Relaxed structures from a DFT study of one K atom on free-standing monolayer 1H-MoSe2 with one Se vacancy in the upper face

They can include metastable forms and reference structures, such as a clean host or a free molecule. Learned potentials proposed many of the starting structures, and made any amorphous part.

A slab (KMo27Se53, net moment 1 μB), relaxed in r2SCAN+rVV10:
81
Lattice="14.8664 8.5831 0 -14.8664 8.5831 0 0 0 17" pbc="T T F"
Se 0.002 17.144 6.02
Se 1.677 2.83 6.136
Se -1.65 2.879 6.1
Se -11.558 8.587 6.137
Se 11.574 8.576 6.124
Se -1.634 14.284 6.122
Se 1.688 14.264 6.1
Se -4.94 2.854 6.18
Se -9.879 5.706 6.172
Se -6.586 5.716 6.193
Se -3.292 5.721 6.185
Se 0.021 5.725 6.17
Se 3.325 5.699 6.195
Se 6.624 5.707 6.203
Se -8.249 8.579 6.196
Se -4.942 8.579 6.204
Se -1.637 8.579 6.193
Se 1.677 8.572 6.193
Se 4.978 8.563 6.204
Se 8.28 8.571 6.19
Se -9.895 11.431 6.195
Se -6.593 11.432 6.203
Se -3.284 11.434 6.19
Se 0.021 11.428 6.179
Se 3.329 11.421 6.185
Se 6.631 11.426 6.193
Se -4.941 14.291 6.178
Mo -1.569 0.971 7.695
Mo -13.297 9.47 7.734
Mo 0.072 15.286 7.694
Mo -6.585 3.805 7.847
Mo -3.273 3.796 7.824
Mo 0.013 3.782 7.789
Mo 3.306 3.777 7.839
Mo -8.246 6.667 7.845
Mo -1.633 6.663 7.84
Mo 1.67 6.658 7.844
Mo 8.287 6.665 7.849
Mo -9.923 9.524 7.84
Mo 0.022 9.527 7.847
Mo 9.951 9.53 7.826
Mo -4.932 12.393 7.849
Mo -1.618 12.402 7.825
Mo 1.671 12.4 7.824
Mo 4.973 12.387 7.841
Mo -3.261 15.261 7.798
Mo 3.301 15.253 7.79
Mo -4.936 6.666 7.855
Mo 4.971 6.654 7.861
Mo -6.599 9.527 7.861
Mo -3.284 9.534 7.856
Mo 3.324 9.525 7.855
Mo 6.635 9.522 7.856
Mo -8.246 12.383 7.86
Se 1.597 2.753 9.448
Se -11.665 8.558 9.447
Se 11.701 8.592 9.426
Se -1.557 14.386 9.426
Se -4.918 2.845 9.49
Se -1.581 2.785 9.451
Se -6.594 5.712 9.507
Se -3.274 5.694 9.498
Se 0.017 5.678 9.476
Se 3.306 5.684 9.505
Se 6.633 5.711 9.514
Se -8.272 8.571 9.506
Se -4.938 8.575 9.514
Se -1.629 8.569 9.504
Se 1.669 8.566 9.506
Se 4.977 8.569 9.514
Se 8.31 8.576 9.502
Se -9.913 11.421 9.506
Se -6.584 11.439 9.514
Se 3.313 11.45 9.498
Se 6.626 11.438 9.505
Se -3.265 11.458 9.502
Se 0.024 11.45 9.49
Se -4.899 14.315 9.486
Se 4.945 14.309 9.477
Se 1.639 14.37 9.45
K -0.027 17.122 10.979

A slab (KMo27Se53, net moment 1 μB), relaxed in r2SCAN+rVV10:
81
Lattice="14.8664 8.5831 0 -14.8664 8.5831 0 0 0 17" pbc="T T F"
K -0.025 15.185 5.515
Se -0.018 0.019 8.001
Se -4.962 2.873 8.146
Se -1.673 2.898 8.068
Se 1.661 2.851 8.104
Se -9.887 5.722 8.14
Se 0.001 5.737 8.142
Se 9.894 5.724 8.147
Se -11.572 8.609 8.101
Se 11.546 8.597 8.084
Se 0.001 11.435 8.141
Se -1.676 14.289 8.094
Se 1.691 14.269 8.07
Se 4.954 2.867 8.161
Se -6.601 5.731 8.163
Se -3.31 5.738 8.154
Se 3.304 5.717 8.164
Se 6.599 5.722 8.172
Se -8.261 8.594 8.162
Se -4.961 8.592 8.174
Se -1.658 8.589 8.161
Se 1.658 8.582 8.161
Se 4.957 8.576 8.174
Se 8.251 8.585 8.157
Se -6.614 11.448 8.173
Se -3.313 11.441 8.156
Se 3.316 11.429 8.152
Se 6.612 11.441 8.162
Mo 0.055 15.298 9.648
Mo 1.561 0.909 9.705
Mo -1.603 0.987 9.662
Mo -6.604 3.821 9.815
Mo -3.291 3.813 9.789
Mo -0.006 3.792 9.758
Mo 3.285 3.794 9.806
Mo 6.6 3.815 9.829
Mo -11.577 6.692 9.753
Mo -8.26 6.683 9.813
Mo -4.953 6.68 9.825
Mo -1.652 6.676 9.81
Mo 1.649 6.671 9.814
Mo 4.948 6.668 9.831
Mo 8.261 6.681 9.817
Mo 11.576 6.702 9.761
Mo -9.938 9.539 9.801
Mo -6.617 9.542 9.83
Mo -3.303 9.547 9.824
Mo 0.002 9.541 9.81
Mo 3.304 9.538 9.823
Mo 6.612 9.537 9.825
Mo 9.926 9.543 9.786
Mo -4.952 12.41 9.817
Mo -1.642 12.41 9.785
Mo 1.653 12.409 9.783
Mo 4.954 12.404 9.808
Se -1.602 2.79 11.417
Se 1.58 2.762 11.417
Se -9.942 5.746 11.444
Se -0.003 5.685 11.447
Se -11.683 8.579 11.411
Se 11.679 8.612 11.39
Se -1.571 14.408 11.376
Se 1.614 14.392 11.403
Se 4.93 2.849 11.473
Se -4.934 2.856 11.455
Se -6.611 5.726 11.477
Se -3.291 5.705 11.469
Se 3.283 5.696 11.477
Se 6.611 5.725 11.485
Se 9.948 5.752 11.454
Se -8.292 8.587 11.474
Se -4.956 8.59 11.484
Se -1.646 8.584 11.473
Se 1.646 8.581 11.475
Se 4.955 8.584 11.484
Se 8.29 8.592 11.469
Se -6.604 11.455 11.483
Se -3.283 11.476 11.469
Se 0.004 11.471 11.451
Se 3.29 11.468 11.464
Se 6.606 11.454 11.474

A slab (KMo27Se53, net moment 1 μB), relaxed in r2SCAN+rVV10:
81
Lattice="14.8664 8.5831 0 -14.8664 8.5831 0 0 0 17" pbc="T T F"
K 13.154 9.557 5.514
Se 0.008 17.146 8.004
Se 1.67 2.845 8.103
Se -4.962 2.872 8.14
Se -1.662 2.918 8.071
Se -9.896 5.721 8.142
Se 0.013 5.747 8.141
Se -11.567 8.601 8.105
Se 11.537 8.573 8.091
Se 0.008 11.438 8.147
Se -4.962 14.294 8.147
Se -1.646 14.288 8.085
Se 1.673 14.273 8.069
Se 4.961 2.863 8.162
Se -6.605 5.734 8.162
Se -3.309 5.747 8.152
Se 3.312 5.721 8.163
Se 6.607 5.72 8.173
Se -8.263 8.591 8.164
Se -4.96 8.594 8.175
Se -1.651 8.594 8.163
Se 1.663 8.59 8.164
Se 4.96 8.579 8.175
Se 8.253 8.581 8.157
Se -6.611 11.443 8.173
Se -3.305 11.441 8.157
Se 3.315 11.436 8.155
Se 6.61 11.441 8.162
Mo -1.594 0.985 9.647
Mo -13.296 9.485 9.707
Mo 0.056 15.289 9.664
Mo -6.601 3.82 9.81
Mo -3.293 3.816 9.783
Mo 0.009 3.799 9.754
Mo 3.293 3.796 9.802
Mo 6.605 3.813 9.829
Mo -8.263 6.681 9.814
Mo -4.953 6.68 9.823
Mo -1.647 6.677 9.809
Mo 1.658 6.677 9.814
Mo 4.957 6.67 9.831
Mo 8.272 6.677 9.817
Mo -9.937 9.537 9.806
Mo -6.617 9.539 9.832
Mo -3.3 9.546 9.826
Mo 0.008 9.542 9.816
Mo 3.309 9.542 9.826
Mo 6.618 9.537 9.825
Mo 9.928 9.544 9.784
Mo -4.949 12.402 9.818
Mo -1.638 12.413 9.787
Mo 1.657 12.415 9.791
Mo 4.957 12.403 9.81
Mo -3.274 15.262 9.761
Mo 3.282 15.27 9.758
Se -1.596 2.788 11.402
Se 1.59 2.764 11.413
Se -9.943 5.743 11.447
Se 0.005 5.688 11.446
Se -11.682 8.575 11.419
Se 11.692 8.606 11.377
Se -1.568 14.396 11.39
Se 1.616 14.389 11.419
Se -4.93 2.856 11.451
Se 4.933 2.85 11.474
Se -6.61 5.723 11.475
Se -3.289 5.704 11.465
Se 3.292 5.697 11.475
Se 6.619 5.724 11.484
Se -8.291 8.584 11.477
Se -4.954 8.588 11.485
Se -1.643 8.583 11.474
Se 1.654 8.583 11.479
Se 4.963 8.585 11.485
Se 8.298 8.591 11.468
Se -6.602 11.451 11.486
Se -3.28 11.472 11.471
Se 0.007 11.47 11.456
Se 3.296 11.469 11.469
Se 6.612 11.454 11.473
Se -4.91 14.327 11.454

A slab (KMo27Se53, net moment 1 μB), relaxed in r2SCAN+rVV10:
81
Lattice="14.8664 8.5831 0 -14.8664 8.5831 0 0 0 17" pbc="T T F"
K -13.162 7.61 5.511
Se 14.826 8.582 8.005
Se 1.653 2.848 8.104
Se -1.68 2.894 8.071
Se -9.893 5.715 8.141
Se -0.003 5.738 8.143
Se -11.567 8.612 8.122
Se 11.546 8.594 8.096
Se -0.004 11.429 8.146
Se -1.666 14.292 8.085
Se 1.667 14.256 8.077
Se -4.963 2.866 8.153
Se 4.957 2.867 8.164
Se -6.603 5.727 8.167
Se -3.313 5.736 8.158
Se 3.303 5.713 8.167
Se 6.603 5.72 8.177
Se 9.901 5.722 8.152
Se -8.258 8.591 8.165
Se -4.96 8.591 8.178
Se -1.659 8.589 8.165
Se 1.655 8.578 8.165
Se 4.959 8.57 8.178
Se 8.255 8.581 8.163
Se -6.612 11.447 8.176
Se -3.31 11.444 8.16
Se 3.314 11.421 8.154
Se 6.612 11.434 8.167
Mo 1.541 0.913 9.708
Mo -1.597 0.992 9.671
Mo 0.038 15.288 9.658
Mo -6.606 3.817 9.82
Mo -3.294 3.811 9.794
Mo -0.012 3.792 9.758
Mo 3.283 3.788 9.807
Mo 6.6 3.813 9.832
Mo -8.265 6.68 9.815
Mo -4.956 6.679 9.829
Mo -1.655 6.675 9.813
Mo 1.647 6.667 9.816
Mo 4.949 6.663 9.834
Mo 8.264 6.677 9.823
Mo 11.585 6.693 9.767
Mo -9.931 9.541 9.806
Mo -6.617 9.54 9.833
Mo -3.304 9.547 9.829
Mo 0 9.537 9.816
Mo 3.303 9.532 9.826
Mo 6.613 9.531 9.83
Mo 9.926 9.54 9.796
Mo -4.952 12.407 9.821
Mo -1.642 12.415 9.789
Mo 1.652 12.399 9.787
Mo 4.952 12.397 9.81
Mo 3.283 15.262 9.757
Se -1.604 2.792 11.424
Se 1.571 2.761 11.42
Se -0.006 5.684 11.449
Se -11.69 8.577 11.406
Se 11.684 8.609 11.395
Se 4.919 14.323 11.446
Se -1.575 14.401 11.393
Se 1.609 14.38 11.407
Se 4.929 2.848 11.477
Se -4.936 2.854 11.462
Se -6.615 5.724 11.48
Se -3.294 5.704 11.472
Se 3.282 5.69 11.478
Se 6.612 5.722 11.489
Se 9.951 5.749 11.459
Se -8.292 8.584 11.479
Se -4.956 8.589 11.488
Se -1.649 8.582 11.478
Se 1.646 8.576 11.479
Se 4.955 8.578 11.488
Se 8.291 8.587 11.477
Se 6.604 11.449 11.477
Se -6.604 11.453 11.487
Se -3.283 11.475 11.473
Se 0.002 11.466 11.456
Se 3.29 11.46 11.468
